Relaxed structures from a DFT study of Si3N4 (P63/m); β-Si3N4-type structure, in tension along [10-11]

They can include metastable forms, forms that only their symmetry keeps from distorting, and reference structures, such as a clean host or a free molecule. Many lattices were held, and may come from another functional.

The crystal (Si3N4), relaxed in r2SCAN with its tensile strain held at 1% and its other strains free:
{"group": "P-1", "cell": {"a": 2.902, "b": 7.574, "c": 7.648, "alpha": 60.32, "beta": 89.68, "gamma": 90.0}, "sites": [["N", "2i", 0.2484, 0.3286, 0.9687], ["N", "2i", 0.2491, 0.6991, 0.3328], ["N", "2i", 0.25, 0.3339, 0.3322], ["N", "2i", 0.2525, 0.9693, 0.7009], ["Si", "2i", 0.2483, 0.1752, 0.2294], ["Si", "2i", 0.2498, 0.5949, 0.1755], ["Si", "2i", 0.2519, 0.2322, 0.5913]]}

The crystal (Si3N4), relaxed in r2SCAN with its tensile strain held at 2.5% and its other strains free:
{"group": "P-1", "cell": {"a": 2.899, "b": 7.532, "c": 7.715, "alpha": 60.8, "beta": 89.19, "gamma": 89.99}, "sites": [["N", "2i", 0.2459, 0.3263, 0.9685], ["N", "2i", 0.2478, 0.6969, 0.3361], ["N", "2i", 0.2501, 0.3345, 0.3305], ["N", "2i", 0.2562, 0.9702, 0.7011], ["Si", "2i", 0.2458, 0.175, 0.2274], ["Si", "2i", 0.2498, 0.5962, 0.1757], ["Si", "2i", 0.2547, 0.2343, 0.5876]]}

The crystal (Si3N4), relaxed in r2SCAN with its tensile strain held at 5% and its other strains free:
{"group": "P-1", "cell": {"a": 2.896, "b": 7.463, "c": 7.825, "alpha": 61.6, "beta": 88.33, "gamma": 89.93}, "sites": [["N", "2i", 0.2417, 0.3228, 0.9682], ["N", "2i", 0.2458, 0.6933, 0.3412], ["N", "2i", 0.2503, 0.3355, 0.3281], ["N", "2i", 0.262, 0.9715, 0.7019], ["Si", "2i", 0.242, 0.1744, 0.2245], ["Si", "2i", 0.2497, 0.5982, 0.1761], ["Si", "2i", 0.2595, 0.2374, 0.582]]}

The crystal (Si3N4), relaxed in r2SCAN with its tensile strain held at 7.5% and its other strains free:
{"group": "P-1", "cell": {"a": 2.893, "b": 7.4, "c": 7.936, "alpha": 62.39, "beta": 87.41, "gamma": 89.81}, "sites": [["N", "2i", 0.2374, 0.3201, 0.9675], ["N", "2i", 0.244, 0.6905, 0.3451], ["N", "2i", 0.2507, 0.3361, 0.3264], ["N", "2i", 0.2673, 0.9725, 0.7032], ["Si", "2i", 0.2386, 0.1741, 0.2216], ["Si", "2i", 0.25, 0.5997, 0.1768], ["Si", "2i", 0.2643, 0.2397, 0.5777]]}

The crystal (Si3N4), relaxed in r2SCAN with its tensile strain held at 10% and its other strains free:
{"group": "P-1", "cell": {"a": 2.891, "b": 7.343, "c": 8.051, "alpha": 63.12, "beta": 86.5, "gamma": 89.69}, "sites": [["N", "2i", 0.2334, 0.3176, 0.9668], ["N", "2i", 0.243, 0.6878, 0.3491], ["N", "2i", 0.2502, 0.3368, 0.3245], ["N", "2i", 0.272, 0.9737, 0.7043], ["Si", "2i", 0.2356, 0.1736, 0.2192], ["Si", "2i", 0.2506, 0.6013, 0.1774], ["Si", "2i", 0.2681, 0.2417, 0.5737]]}

The crystal (Si3N4), relaxed in r2SCAN with its tensile strain held at 12.5% and its other strains free:
{"group": "P-1", "cell": {"a": 2.89, "b": 7.291, "c": 8.167, "alpha": 63.81, "beta": 85.56, "gamma": 89.53}, "sites": [["N", "2i", 0.23, 0.3153, 0.9659], ["N", "2i", 0.2422, 0.6853, 0.3526], ["N", "2i", 0.2495, 0.3373, 0.3229], ["N", "2i", 0.2756, 0.9748, 0.7055], ["Si", "2i", 0.2336, 0.173, 0.2172], ["Si", "2i", 0.251, 0.6025, 0.178], ["Si", "2i", 0.2719, 0.2435, 0.5705]]}

The crystal (Si3N4), relaxed in r2SCAN with its tensile strain held at 15% and its other strains free:
{"group": "P-1", "cell": {"a": 2.89, "b": 7.244, "c": 8.286, "alpha": 64.48, "beta": 84.62, "gamma": 89.35}, "sites": [["N", "2i", 0.2257, 0.3139, 0.965], ["N", "2i", 0.2421, 0.6838, 0.355], ["N", "2i", 0.2489, 0.3378, 0.3216], ["N", "2i", 0.2799, 0.9756, 0.7071], ["Si", "2i", 0.2309, 0.1725, 0.2157], ["Si", "2i", 0.253, 0.6037, 0.1786], ["Si", "2i", 0.2751, 0.2445, 0.5683]]}

The crystal (Si3N4), relaxed in r2SCAN with its tensile strain held at 17.5% and its other strains free:
{"group": "P-1", "cell": {"a": 2.89, "b": 7.205, "c": 8.411, "alpha": 65.05, "beta": 83.63, "gamma": 89.02}, "sites": [["N", "2i", 0.2219, 0.3126, 0.964], ["N", "2i", 0.2429, 0.6822, 0.3571], ["N", "2i", 0.2476, 0.3385, 0.3205], ["N", "2i", 0.2826, 0.9765, 0.7084], ["Si", "2i", 0.2289, 0.1721, 0.215], ["Si", "2i", 0.2551, 0.6047, 0.1789], ["Si", "2i", 0.2779, 0.2454, 0.567]]}

The crystal (Si3N4), relaxed in r2SCAN with its tensile strain held at 20% and its other strains free:
{"group": "P-1", "cell": {"a": 2.89, "b": 7.175, "c": 8.539, "alpha": 65.59, "beta": 82.67, "gamma": 88.7}, "sites": [["N", "2i", 0.219, 0.3113, 0.9627], ["N", "2i", 0.2426, 0.68, 0.3595], ["N", "2i", 0.2453, 0.3392, 0.319], ["N", "2i", 0.2836, 0.9777, 0.7087], ["Si", "2i", 0.2283, 0.1715, 0.2147], ["Si", "2i", 0.2565, 0.6054, 0.1791], ["Si", "2i", 0.2817, 0.2463, 0.5661]]}

The crystal (Si3N4), relaxed in r2SCAN with its tensile strain held at 22.5% and its other strains free:
{"group": "P-1", "cell": {"a": 2.891, "b": 7.157, "c": 8.67, "alpha": 66.09, "beta": 81.71, "gamma": 88.31}, "sites": [["N", "2i", 0.2155, 0.3103, 0.9606], ["N", "2i", 0.242, 0.34, 0.3169], ["N", "2i", 0.2435, 0.6782, 0.3617], ["N", "2i", 0.2854, 0.9788, 0.709], ["Si", "2i", 0.2265, 0.1708, 0.2148], ["Si", "2i", 0.2586, 0.6057, 0.1795], ["Si", "2i", 0.2848, 0.2468, 0.5658]]}

The crystal (Si3N4), relaxed in r2SCAN with its tensile strain held at 27.5% and its other strains free:
{"group": "P-1", "cell": {"a": 2.884, "b": 7.241, "c": 8.95, "alpha": 112.85, "beta": 98.75, "gamma": 91.93}, "sites": [["N", "2i", 0.0097, 0.0221, 0.7077], ["N", "2i", 0.1456, 0.6851, 0.9516], ["N", "2i", 0.4118, 0.6802, 0.6436], ["N", "2i", 0.4591, 0.3444, 0.6883], ["Si", "2i", 0.1171, 0.2408, 0.4184], ["Si", "2i", 0.4359, 0.8282, 0.2243], ["Si", "2i", 0.4399, 0.3966, 0.1765]]}

The crystal (Si3N4), relaxed in r2SCAN with its tensile strain held at 26.25% and its other strains free:
{"group": "P-1", "cell": {"a": 2.887, "b": 7.186, "c": 8.887, "alpha": 112.78, "beta": 99.19, "gamma": 92.11}, "sites": [["N", "2i", 0.0033, 0.0212, 0.7084], ["N", "2i", 0.1555, 0.6876, 0.955], ["N", "2i", 0.4005, 0.6785, 0.6403], ["N", "2i", 0.4537, 0.3429, 0.6867], ["Si", "2i", 0.133, 0.2441, 0.4263], ["Si", "2i", 0.4377, 0.829, 0.2201], ["Si", "2i", 0.4414, 0.395, 0.1777]]}

The crystal (Si3N4), relaxed in r2SCAN with its tensile strain held at 25% and its other strains free:
{"group": "P-1", "cell": {"a": 2.889, "b": 7.171, "c": 8.817, "alpha": 66.41, "beta": 80.92, "gamma": 88.07}, "sites": [["N", "2i", 0.2063, 0.3115, 0.9575], ["N", "2i", 0.2374, 0.342, 0.3144], ["N", "2i", 0.2412, 0.6786, 0.3604], ["N", "2i", 0.2916, 0.9786, 0.7091], ["Si", "2i", 0.221, 0.1711, 0.2177], ["Si", "2i", 0.2618, 0.6053, 0.1782], ["Si", "2i", 0.29, 0.2449, 0.5708]]}

The crystal (Si3N4), relaxed in r2SCAN with its tensile strain held at 24.04% and its other strains free:
{"group": "P-1", "cell": {"a": 2.89, "b": 7.164, "c": 8.758, "alpha": 66.32, "beta": 81.22, "gamma": 88.18}, "sites": [["N", "2i", 0.2095, 0.311, 0.9591], ["N", "2i", 0.2392, 0.3414, 0.3151], ["N", "2i", 0.2419, 0.6788, 0.3606], ["N", "2i", 0.2899, 0.9785, 0.7095], ["Si", "2i", 0.2226, 0.1712, 0.2162], ["Si", "2i", 0.2606, 0.6055, 0.1786], ["Si", "2i", 0.288, 0.2454, 0.5692]]}

The crystal (Si3N4), relaxed in PBEsol with its tensile strain held at 1% and its other strains free:
{"group": "P-1", "cell": {"a": 2.909, "b": 7.598, "c": 7.673, "alpha": 60.32, "beta": 89.67, "gamma": 89.99}, "sites": [["N", "2i", 0.2484, 0.3283, 0.9703], ["N", "2i", 0.2491, 0.6978, 0.3326], ["N", "2i", 0.25, 0.3339, 0.332], ["N", "2i", 0.2525, 0.9711, 0.6996], ["Si", "2i", 0.2483, 0.1738, 0.231], ["Si", "2i", 0.2498, 0.5946, 0.1741], ["Si", "2i", 0.252, 0.2341, 0.5908]]}

The crystal (Si3N4), relaxed in PBEsol with its tensile strain held at 2.5% and its other strains free:
{"group": "P-1", "cell": {"a": 2.906, "b": 7.554, "c": 7.739, "alpha": 60.81, "beta": 89.16, "gamma": 89.98}, "sites": [["N", "2i", 0.2457, 0.3259, 0.97], ["N", "2i", 0.2477, 0.6952, 0.3361], ["N", "2i", 0.2501, 0.3345, 0.3304], ["N", "2i", 0.2565, 0.9719, 0.7], ["Si", "2i", 0.2456, 0.1735, 0.229], ["Si", "2i", 0.2497, 0.5958, 0.1744], ["Si", "2i", 0.255, 0.2363, 0.587]]}

The crystal (Si3N4), relaxed in PBEsol with its tensile strain held at 5% and its other strains free:
{"group": "P-1", "cell": {"a": 2.902, "b": 7.483, "c": 7.85, "alpha": 61.6, "beta": 88.26, "gamma": 89.91}, "sites": [["N", "2i", 0.2412, 0.3225, 0.9695], ["N", "2i", 0.2455, 0.6915, 0.3414], ["N", "2i", 0.2502, 0.3352, 0.328], ["N", "2i", 0.2628, 0.9732, 0.7009], ["Si", "2i", 0.2414, 0.1731, 0.2256], ["Si", "2i", 0.2497, 0.5976, 0.175], ["Si", "2i", 0.2601, 0.2395, 0.5813]]}

The crystal (Si3N4), relaxed in PBEsol with its tensile strain held at 7.5% and its other strains free:
{"group": "P-1", "cell": {"a": 2.899, "b": 7.416, "c": 7.958, "alpha": 62.41, "beta": 87.31, "gamma": 89.79}, "sites": [["N", "2i", 0.2366, 0.3199, 0.9688], ["N", "2i", 0.2437, 0.6886, 0.3455], ["N", "2i", 0.2502, 0.3361, 0.326], ["N", "2i", 0.2689, 0.9743, 0.7024], ["Si", "2i", 0.2373, 0.1727, 0.2225], ["Si", "2i", 0.2498, 0.5994, 0.1756], ["Si", "2i", 0.2651, 0.2419, 0.5766]]}

The crystal (Si3N4), relaxed in PBEsol with its tensile strain held at 10% and its other strains free:
{"group": "P-1", "cell": {"a": 2.896, "b": 7.355, "c": 8.074, "alpha": 63.12, "beta": 86.35, "gamma": 89.59}, "sites": [["N", "2i", 0.2323, 0.3173, 0.968], ["N", "2i", 0.2427, 0.6857, 0.3495], ["N", "2i", 0.2496, 0.3365, 0.3242], ["N", "2i", 0.2738, 0.9756, 0.7036], ["Si", "2i", 0.234, 0.1722, 0.2199], ["Si", "2i", 0.2504, 0.6009, 0.1763], ["Si", "2i", 0.2696, 0.2441, 0.5724]]}

The crystal (Si3N4), relaxed in PBEsol with its tensile strain held at 12.5% and its other strains free:
{"group": "P-1", "cell": {"a": 2.894, "b": 7.3, "c": 8.192, "alpha": 63.81, "beta": 85.37, "gamma": 89.35}, "sites": [["N", "2i", 0.2287, 0.315, 0.9672], ["N", "2i", 0.2419, 0.683, 0.3531], ["N", "2i", 0.2485, 0.3371, 0.3224], ["N", "2i", 0.2779, 0.9769, 0.7047], ["Si", "2i", 0.2312, 0.1717, 0.2177], ["Si", "2i", 0.2509, 0.6024, 0.1769], ["Si", "2i", 0.2739, 0.2461, 0.5688]]}

The crystal (Si3N4), relaxed in PBEsol with its tensile strain held at 15% and its other strains free:
{"group": "P-1", "cell": {"a": 2.893, "b": 7.251, "c": 8.312, "alpha": 64.44, "beta": 84.31, "gamma": 89.03}, "sites": [["N", "2i", 0.2244, 0.3132, 0.9663], ["N", "2i", 0.2425, 0.681, 0.3558], ["N", "2i", 0.2472, 0.3373, 0.3214], ["N", "2i", 0.2813, 0.9779, 0.7061], ["Si", "2i", 0.229, 0.1712, 0.216], ["Si", "2i", 0.2522, 0.6034, 0.1777], ["Si", "2i", 0.2773, 0.2473, 0.5664]]}

The crystal (Si3N4), relaxed in PBEsol with its tensile strain held at 17.5% and its other strains free:
{"group": "P-1", "cell": {"a": 2.894, "b": 7.206, "c": 8.433, "alpha": 65.04, "beta": 83.24, "gamma": 88.72}, "sites": [["N", "2i", 0.2199, 0.3114, 0.9652], ["N", "2i", 0.2436, 0.338, 0.3197], ["N", "2i", 0.2437, 0.6789, 0.3587], ["N", "2i", 0.2859, 0.9792, 0.7074], ["Si", "2i", 0.2256, 0.1704, 0.2147], ["Si", "2i", 0.2543, 0.6048, 0.1782], ["Si", "2i", 0.2802, 0.2487, 0.5639]]}

The crystal (Si3N4), relaxed in PBEsol with its tensile strain held at 20% and its other strains free:
{"group": "P-1", "cell": {"a": 2.894, "b": 7.17, "c": 8.564, "alpha": 65.51, "beta": 82.09, "gamma": 88.16}, "sites": [["N", "2i", 0.2151, 0.3095, 0.9638], ["N", "2i", 0.2387, 0.3384, 0.318], ["N", "2i", 0.2464, 0.6759, 0.3619], ["N", "2i", 0.2891, 0.9806, 0.7083], ["Si", "2i", 0.2223, 0.1695, 0.2139], ["Si", "2i", 0.257, 0.6056, 0.179], ["Si", "2i", 0.2828, 0.2503, 0.5621]]}

The crystal (Si3N4), relaxed in PBEsol with its tensile strain held at 22.5% and its other strains free:
{"group": "P-1", "cell": {"a": 2.893, "b": 7.137, "c": 8.705, "alpha": 114.18, "beta": 97.01, "gamma": 92.54}, "sites": [["N", "2i", 0.2093, 0.7287, 0.0368], ["N", "2i", 0.2324, 0.3436, 0.683], ["N", "2i", 0.2512, 0.9633, 0.6369], ["N", "2i", 0.2906, 0.3098, 0.2921], ["Si", "2i", 0.2201, 0.6163, 0.7851], ["Si", "2i", 0.2607, 0.215, 0.8218], ["Si", "2i", 0.2839, 0.1862, 0.4382]]}

The crystal (Si3N4), relaxed in PBEsol with its tensile strain held at 25% and its other strains free:
{"group": "P-1", "cell": {"a": 2.891, "b": 7.115, "c": 8.811, "alpha": 112.98, "beta": 98.43, "gamma": 93.54}, "sites": [["N", "2i", 0.0001, 0.0159, 0.707], ["N", "2i", 0.1632, 0.6931, 0.9621], ["N", "2i", 0.3776, 0.671, 0.6359], ["N", "2i", 0.4615, 0.3406, 0.6845], ["Si", "2i", 0.1539, 0.254, 0.4381], ["Si", "2i", 0.4322, 0.8322, 0.2166], ["Si", "2i", 0.4436, 0.3921, 0.1774]]}

The crystal (Si3N4), relaxed in PBEsol with its tensile strain held at 26.25% and its other strains free:
{"group": "P-1", "cell": {"a": 2.893, "b": 7.101, "c": 8.854, "alpha": 113.01, "beta": 97.62, "gamma": 93.94}, "sites": [["N", "2i", 0.0048, 0.0141, 0.7063], ["N", "2i", 0.1588, 0.6943, 0.9614], ["N", "2i", 0.3753, 0.6682, 0.6346], ["N", "2i", 0.4712, 0.3417, 0.6863], ["Si", "2i", 0.1515, 0.2565, 0.4387], ["Si", "2i", 0.4282, 0.8336, 0.2182], ["Si", "2i", 0.4434, 0.3912, 0.1763]]}

The crystal (Si3N4), relaxed in PBEsol with its tensile strain held at 26.88% and its other strains free:
{"group": "P-1", "cell": {"a": 2.89, "b": 7.097, "c": 8.867, "alpha": 112.44, "beta": 98.12, "gamma": 94.37}, "sites": [["N", "2i", 0.193, 0.7337, 0.039], ["N", "2i", 0.2092, 0.345, 0.687], ["N", "2i", 0.2616, 0.9686, 0.6345], ["N", "2i", 0.3018, 0.3075, 0.2947], ["Si", "2i", 0.2056, 0.6147, 0.7801], ["Si", "2i", 0.2683, 0.2157, 0.8247], ["Si", "2i", 0.2882, 0.1798, 0.4385]]}

The crystal (Si3N4), relaxed in PBEsol with its tensile strain held at 25.62% and its other strains free:
{"group": "P-1", "cell": {"a": 2.892, "b": 7.106, "c": 8.832, "alpha": 113.01, "beta": 98.03, "gamma": 93.69}, "sites": [["N", "2i", 0.0037, 0.0149, 0.7067], ["N", "2i", 0.1612, 0.6939, 0.9617], ["N", "2i", 0.3771, 0.6693, 0.6351], ["N", "2i", 0.4672, 0.3413, 0.6857], ["Si", "2i", 0.1522, 0.2556, 0.4387], ["Si", "2i", 0.4294, 0.8331, 0.2175], ["Si", "2i", 0.4428, 0.3915, 0.1767]]}

The crystal (Si3N4), relaxed in RPBE with its tensile strain held at 1% and its other strains free:
{"group": "P-1", "cell": {"a": 2.936, "b": 7.667, "c": 7.742, "alpha": 60.32, "beta": 89.68, "gamma": 90.0}, "sites": [["N", "2i", 0.2485, 0.3283, 0.9685], ["N", "2i", 0.2492, 0.6997, 0.3324], ["N", "2i", 0.25, 0.3338, 0.3322], ["N", "2i", 0.2524, 0.9692, 0.7015], ["Si", "2i", 0.2484, 0.1754, 0.2291], ["Si", "2i", 0.2498, 0.5949, 0.1757], ["Si", "2i", 0.2518, 0.232, 0.5913]]}

The crystal (Si3N4), relaxed in RPBE with its tensile strain held at 2.5% and its other strains free:
{"group": "P-1", "cell": {"a": 2.934, "b": 7.625, "c": 7.81, "alpha": 60.8, "beta": 89.19, "gamma": 89.97}, "sites": [["N", "2i", 0.246, 0.326, 0.9684], ["N", "2i", 0.2478, 0.6974, 0.3357], ["N", "2i", 0.2501, 0.3345, 0.3306], ["N", "2i", 0.2559, 0.97, 0.7018], ["Si", "2i", 0.2459, 0.1751, 0.2272], ["Si", "2i", 0.2497, 0.5961, 0.1758], ["Si", "2i", 0.2547, 0.2341, 0.5877]]}

The crystal (Si3N4), relaxed in RPBE with its tensile strain held at 5% and its other strains free:
{"group": "P-1", "cell": {"a": 2.93, "b": 7.557, "c": 7.923, "alpha": 61.58, "beta": 88.33, "gamma": 89.91}, "sites": [["N", "2i", 0.2421, 0.3226, 0.968], ["N", "2i", 0.2457, 0.6938, 0.3407], ["N", "2i", 0.2502, 0.3353, 0.3284], ["N", "2i", 0.2616, 0.9713, 0.7027], ["Si", "2i", 0.2422, 0.1746, 0.2243], ["Si", "2i", 0.2495, 0.5979, 0.1763], ["Si", "2i", 0.2595, 0.2372, 0.5824]]}

The crystal (Si3N4), relaxed in RPBE with its tensile strain held at 7.5% and its other strains free:
{"group": "P-1", "cell": {"a": 2.926, "b": 7.497, "c": 8.037, "alpha": 62.34, "beta": 87.44, "gamma": 89.82}, "sites": [["N", "2i", 0.2381, 0.32, 0.9675], ["N", "2i", 0.2441, 0.6907, 0.3449], ["N", "2i", 0.2501, 0.3361, 0.3266], ["N", "2i", 0.2669, 0.9724, 0.7038], ["Si", "2i", 0.2388, 0.1743, 0.2217], ["Si", "2i", 0.2497, 0.5995, 0.1768], ["Si", "2i", 0.2639, 0.2394, 0.5782]]}

The crystal (Si3N4), relaxed in RPBE with its tensile strain held at 10% and its other strains free:
{"group": "P-1", "cell": {"a": 2.924, "b": 7.441, "c": 8.155, "alpha": 63.05, "beta": 86.54, "gamma": 89.71}, "sites": [["N", "2i", 0.2342, 0.3179, 0.9666], ["N", "2i", 0.2428, 0.6882, 0.3483], ["N", "2i", 0.2499, 0.3364, 0.3251], ["N", "2i", 0.2718, 0.9734, 0.7052], ["Si", "2i", 0.2357, 0.174, 0.2192], ["Si", "2i", 0.2503, 0.6007, 0.1775], ["Si", "2i", 0.2679, 0.2413, 0.5747]]}

The crystal (Si3N4), relaxed in RPBE with its tensile strain held at 12.5% and its other strains free:
{"group": "P-1", "cell": {"a": 2.922, "b": 7.392, "c": 8.277, "alpha": 63.71, "beta": 85.6, "gamma": 89.48}, "sites": [["N", "2i", 0.2309, 0.3159, 0.9657], ["N", "2i", 0.2419, 0.6859, 0.3513], ["N", "2i", 0.2496, 0.3367, 0.324], ["N", "2i", 0.2751, 0.9744, 0.7062], ["Si", "2i", 0.2335, 0.1737, 0.2173], ["Si", "2i", 0.251, 0.6015, 0.1781], ["Si", "2i", 0.2719, 0.2428, 0.5721]]}

The crystal (Si3N4), relaxed in RPBE with its tensile strain held at 15% and its other strains free:
{"group": "P-1", "cell": {"a": 2.923, "b": 7.349, "c": 8.399, "alpha": 64.33, "beta": 84.66, "gamma": 89.33}, "sites": [["N", "2i", 0.2275, 0.3143, 0.9648], ["N", "2i", 0.2424, 0.684, 0.3539], ["N", "2i", 0.2482, 0.3372, 0.3228], ["N", "2i", 0.2787, 0.9754, 0.7075], ["Si", "2i", 0.2316, 0.1731, 0.2161], ["Si", "2i", 0.2521, 0.6026, 0.1786], ["Si", "2i", 0.2743, 0.244, 0.5701]]}

The crystal (Si3N4), relaxed in RPBE with its tensile strain held at 17.5% and its other strains free:
{"group": "P-1", "cell": {"a": 2.923, "b": 7.313, "c": 8.526, "alpha": 64.92, "beta": 83.74, "gamma": 89.07}, "sites": [["N", "2i", 0.2236, 0.3129, 0.9637], ["N", "2i", 0.2418, 0.6823, 0.3565], ["N", "2i", 0.2465, 0.3383, 0.3209], ["N", "2i", 0.2819, 0.9763, 0.7084], ["Si", "2i", 0.2291, 0.1725, 0.2155], ["Si", "2i", 0.2546, 0.6037, 0.1787], ["Si", "2i", 0.2781, 0.2451, 0.5683]]}

The crystal (Si3N4), relaxed in RPBE with its tensile strain held at 20% and its other strains free:
{"group": "P-1", "cell": {"a": 2.923, "b": 7.289, "c": 8.66, "alpha": 65.41, "beta": 82.81, "gamma": 88.79}, "sites": [["N", "2i", 0.2196, 0.312, 0.9622], ["N", "2i", 0.2421, 0.6808, 0.3583], ["N", "2i", 0.2442, 0.3392, 0.3193], ["N", "2i", 0.2843, 0.9771, 0.7089], ["Si", "2i", 0.2275, 0.1721, 0.2157], ["Si", "2i", 0.2569, 0.6043, 0.1788], ["Si", "2i", 0.2812, 0.2457, 0.5679]]}

The crystal (Si3N4), relaxed in RPBE with its tensile strain held at 25% and its other strains free:
{"group": "P-1", "cell": {"a": 2.921, "b": 7.302, "c": 8.949, "alpha": 66.12, "beta": 81.17, "gamma": 88.26}, "sites": [["N", "2i", 0.2074, 0.3131, 0.9563], ["N", "2i", 0.234, 0.3421, 0.3154], ["N", "2i", 0.2384, 0.6798, 0.3583], ["N", "2i", 0.2933, 0.9777, 0.7087], ["Si", "2i", 0.2193, 0.1724, 0.22], ["Si", "2i", 0.2608, 0.604, 0.1776], ["Si", "2i", 0.2912, 0.2434, 0.5744]]}

The crystal (Si3N4), relaxed in RPBE with its tensile strain held at 22.5% and its other strains free:
{"group": "P-1", "cell": {"a": 2.922, "b": 7.288, "c": 8.798, "alpha": 65.88, "beta": 82.04, "gamma": 88.59}, "sites": [["N", "2i", 0.2137, 0.3121, 0.9599], ["N", "2i", 0.2398, 0.6803, 0.3585], ["N", "2i", 0.242, 0.3407, 0.3171], ["N", "2i", 0.2886, 0.9773, 0.7096], ["Si", "2i", 0.2236, 0.1724, 0.2169], ["Si", "2i", 0.2581, 0.6043, 0.1782], ["Si", "2i", 0.2862, 0.2445, 0.5707]]}
